Crystal record: Rb4PbP2 (R-3m)

This crystal was derived from Rb4CdP2 (R-3m; itself a constructed crystal) by replacing Cd by Mg, then replacing Mg by Pb.

We optimised the atoms and lattice with plane-wave r2SCAN, keeping the symmetry. For comparison we relaxed it with the hybrid HSE06, PBEsol and the machine-learned potential MACE-MPA-0.

Computing times, on virtual CPUs of a shared AMD EPYC server
Method | k-points | One run
r2SCAN | 7×7×7 | 53 s on 1 CPU
PBEsol | 7×7×7 | 37 s on 1 CPU
r2SCAN+SOC | 7×7×7 | 58 s on 2 CPUs
HSE06 | 7×7×7 | 37 s on 12 CPUs
HISS | 7×7×7 | 63 s on 12 CPUs
MACE-MPA-0 | n/a | under 1 s on 1 CPU
One run is the wall time to compute the 7-atom cell from scratch, at fixed geometry with those k-points, plus any analysis of its bands, orbitals and charges, which differs between methods.

A machine-learned potential finds that this structure, once disturbed, distorts and gains at least 146 meV per atom. The formation energy's elemental references include orthorhombic P. HSE06 tends to make a metal's bands too wide and its moments too large, so a GGA is often nearer to measurement. The density of states is a broadened average over interpolated bands, and can be 20% or more from the value at the Fermi level itself.

data_Rb4PbP2
_symmetry_space_group_name_H-M 'R-3m'
_symmetry_Int_Tables_number 166
_cell_length_a 5.957
_cell_length_b 5.957
_cell_length_c 29.724
_cell_angle_alpha 90
_cell_angle_beta 90
_cell_angle_gamma 120
loop_
_atom_site_label
_atom_site_fract_x
_atom_site_fract_y
_atom_site_fract_z
P1 0 0 0.0901
Rb1 0 0 0.2091
Rb2 0 0 0.3952
Pb1 0 0 0

Property | r2SCAN | HSE06 | PBEsol | MACE-MPA-0
Formation energy (eV/atom) | −0.188 | −0.054 | −0.069 | −0.126
Volume per atom (Å³) | 43.50 | 44.80 | 41.90 | 44.83
Bulk modulus (GPa) | n/a | 11 | 13 | 11
Density of states at E_F (states/eV per atom) | 1.22 | 0.87 | 1.22 | n/a
Shear modulus (GPa) | n/a | 6 | 6 | 5
Debye temperature from elasticity (K) | n/a | 126 | 127 | 116
Highest phonon at Γ (cm⁻¹) | 215 | 208 | 213 | 237

It has no band gap in r2SCAN, and the states at the Fermi level are mainly P p and Pb p. It has none in HSE06 or HISS either.

At 0 K, r2SCAN finds it unstable, with imaginary vibration at the zone centre (down to 168i cm⁻¹).